Relaxed surfaces of NbFe2 (P6222)

Miller indices refer to the conventional cell with roughly a = 4.7 Å, c = 6.5 Å. A slab's termination, or an adsorbate's site, needn't be the most stable one. Unless it was free, the lattice is the bulk crystal's, which may come from another functional.

A (0001) slab (12 Fe and 6 Nb atoms, net moment 25.2 μB), relaxed in r2SCAN+rVV10:
18
Lattice="4.5833 0 0 -2.2917 3.9693 0 0 0 26.329" pbc="T T F"
Nb -1.146 1.985 7.338
Fe 1.093 0.698 7.634
Fe 1.199 3.272 7.634
Nb 2.292 0 9.73
Fe -0.036 1.31 9.686
Fe 2.328 2.66 9.686
Fe 3.48 0.646 12.019
Nb 1.146 1.985 12.01
Fe -1.188 3.323 12.019
Fe 1.103 0.646 14.31
Nb -1.146 1.985 14.319
Fe 1.188 3.323 14.31
Nb 2.292 0 16.599
Fe 0.036 1.31 16.643
Fe 2.256 2.66 16.643
Fe 3.491 0.698 18.695
Fe -1.199 3.272 18.695
Nb 1.146 1.985 18.991
